Relaxed surfaces of MnGaAs2 (I-42d)

Miller indices refer to the conventional cell with roughly a = 5.7 Å, c = 11.4 Å. A slab's termination, or an adsorbate's site, needn't be the most stable one. Unless it was free, the lattice is the bulk crystal's, which may come from another functional.

A (100) slab (16 As, 8 Ga and 8 Mn atoms, net moment 32 μB), relaxed in r2SCAN:
32
Lattice="5.7395 0 0 0 11.22 0 0 0 25.759" pbc="T T F"
As 1.386 1.413 8.312
As 4.365 9.762 8.317
As 4.529 4.545 8.572
As 0.588 6.101 8.694
Ga 2.878 8.305 9.569
Ga 2.925 0.169 9.752
Ga 0.112 2.899 9.848
Mn 0.046 11.196 9.779
Mn 2.699 5.674 9.895
Mn 0.145 8.185 9.854
As 4.379 1.443 11.317
As 1.575 9.8 11.332
As 1.519 4.141 11.434
As 4.256 6.957 11.441
Ga 0.129 5.587 12.788
Mn 0.081 0.034 12.857
Mn 2.951 2.771 12.902
Ga 2.999 8.438 12.971
As 1.387 7.068 14.318
As 4.389 9.884 14.325
As 1.509 1.362 14.442
As 4.444 4.225 14.427
Mn 3.015 5.84 15.904
Mn 5.569 8.351 15.864
Ga 2.982 11.126 15.911
Ga 0.055 2.636 16.007
Mn 2.915 2.829 15.98
Ga 0.008 5.72 16.19
As 3.458 7.924 17.065
As 1.659 9.48 17.187
As 4.255 1.392 17.447
As 1.495 4.263 17.442

A (100) slab (16 As, 8 Ga and 8 Mn atoms, net moment 34 μB), relaxed in r2SCAN with the first 16 atoms held:
32
Lattice="5.7395 0 0 0 11.22 0 0 0 27.208" pbc="T T F"
As 4.305 1.403 11.43
As 1.421 4.208 11.445
As 1.449 9.818 11.445
As 4.305 7.013 11.459
Mn 0 0 12.879
Mn 2.87 2.805 12.879
Ga 0 5.61 12.879
Ga 2.87 8.415 12.879
As 1.435 1.403 14.329
As 4.319 4.208 14.314
As 1.435 7.013 14.3
As 4.29 9.818 14.314
Ga 2.87 0 15.749
Ga 0 2.805 15.749
Mn 2.87 5.61 15.749
Mn 0 8.415 15.749
As 4.496 4.581 8.442
As 4.296 9.693 8.398
As 0.577 6.164 8.802
Ga 2.736 8.197 9.408
Mn 2.711 5.644 9.917
Mn 0.086 8.284 9.911
Ga 3.312 10.858 10.221
Ga 5.282 3.272 10.26
Mn 0.041 11.194 15.871
As 4.259 6.986 17.118
As 1.133 4.436 17.236
As 4.372 1.429 17.313
As 1.553 9.863 17.38
Ga 4.424 4.678 18.079
Mn 2.379 2.628 18.259
As 0.631 0.579 18.616

A (001) slab (16 As, 8 Ga and 8 Mn atoms, net moment 33.5 μB), relaxed in r2SCAN with the first 12 atoms held:
32
Lattice="8.1168 0 0 0 8.1168 0 0 0 25.5" pbc="T T F"
As 4.068 2.039 11.348
As 8.107 2.019 11.348
As 0.01 6.098 11.348
As 4.048 6.078 11.348
Ga 0 0 12.75
Mn 4.058 0 12.75
Mn 0 4.058 12.75
Ga 4.058 4.058 12.75
As 2.019 0.01 14.153
As 2.039 4.048 14.153
As 6.078 4.068 14.153
As 6.098 8.107 14.153
As 6.076 0.163 8.329
As 2.041 7.954 8.329
As 2.854 3.944 8.478
As 5.263 4.173 8.478
Ga 4.058 0 9.629
Mn 0 0 9.752
Mn 2.078 2.028 9.82
Ga 6.043 2.234 9.834
Ga 2.074 5.883 9.834
Mn 6.039 6.089 9.82
Ga 2.061 1.935 15.625
Ga 6.056 6.182 15.625
Mn 6.289 1.957 15.657
Mn 4.058 4.058 15.73
Mn 1.828 6.16 15.657
As 4.167 2.046 16.963
As 3.95 6.071 16.963
As 0.172 1.776 17.214
Ga 0 4.058 17.216
As 7.945 6.341 17.214

A (103) slab (32 As, 16 Ga and 16 Mn atoms, net moment 64.1 μB), relaxed in r2SCAN:
64
Lattice="5.7395 0 0 0 20.5515 0 0 0 26.8138" pbc="T T F"
As 1.229 2.753 7.671
As 5.089 8.82 7.719
As 4.292 12.879 7.897
As 4.273 16.903 8.244
As 1.022 7.259 8.77
Ga 5.363 14.844 8.821
Ga 1.571 4.741 9.011
Mn 5.186 10.927 9.133
As 4.455 0.27 9.201
Mn 2.868 2.114 9.331
Ga 3.153 8.468 9.264
Ga 5.49 18.576 9.408
Mn 5.692 2.46 9.755
As 1.759 10.497 9.796
Mn 2.976 12.626 9.919
As 3.944 4.362 10.006
As 1.509 14.531 10.316
Mn 3.09 16.458 10.447
Mn 5.735 6.031 10.667
As 1.571 18.385 10.962
Ga 3.001 20.357 11.194
As 4.38 7.991 11.368
As 1.571 1.815 11.588
Ga 0.204 9.895 11.72
As 4.512 11.965 11.777
Ga 2.935 3.813 12.224
Ga 0.137 13.987 12.297
As 4.405 15.947 12.558
As 1.43 5.688 12.653
Mn 0.161 17.909 12.999
As 4.427 19.93 13.129
Mn 2.906 7.57 13.291
Mn 0.036 1.404 13.522
As 1.557 9.596 13.685
Mn 3.03 11.616 13.814
As 4.3 3.286 14.161
As 1.535 13.578 14.255
Ga 3.007 15.538 14.516
Ga 0.065 5.161 14.59
As 1.643 17.561 15.037
Ga 3.074 19.63 15.094
As 4.441 7.159 15.226
As 1.511 0.983 15.445
Ga 0.132 9.169 15.62
As 4.441 11.14 15.851
Mn 2.865 2.943 16.147
Mn 0.22 13.067 16.367
As 4.378 14.995 16.498
As 1.074 4.612 16.808
Mn 0.106 16.9 16.895
As 4.629 19.028 17.018
Mn 2.822 6.514 17.059
Ga 2.62 10.949 17.405
Ga 0.284 0.506 17.55
Mn 5.737 6.86 17.483
As 1.586 8.704 17.613
Mn 2.316 18.598 17.681
Ga 4.441 4.233 17.802
As 3.892 1.715 18.044
Ga 2.493 14.682 17.993
As 1.404 12.622 18.57
As 1.423 16.646 18.917
As 2.219 0.154 19.095
As 4.099 6.22 19.143

A (110) slab (12 As, 6 Ga and 6 Mn atoms, net moment 24 μB), relaxed in r2SCAN:
24
Lattice="6.9241 0 0 -2.1666 6.5764 0 0 0 24.4461" pbc="T T F"
As -0.115 2.47 6.925
As 2.474 5.681 7.051
Mn 2.134 3.309 7.513
Ga 6.672 0.212 7.685
Ga -0.999 3.228 9.067
Mn 1.408 6.546 9.062
As -0.909 5.698 9.235
As 3.6 2.442 9.271
As 0.123 2.449 11.164
As 2.467 5.752 11.164
Ga 2.437 3.29 11.26
Mn -2.096 6.548 11.254
Ga 3.52 0.002 13.186
Mn -1.013 3.26 13.192
As 3.55 2.464 13.283
As -0.96 5.737 13.282
As 0.174 2.41 15.211
As 2.517 5.73 15.175
Mn 2.491 3.258 15.384
Ga -2.082 6.516 15.38
Ga 5.589 3.5 16.761
Mn 3.218 0.021 16.933
As 3.557 2.393 17.395
As -1.198 5.758 17.521
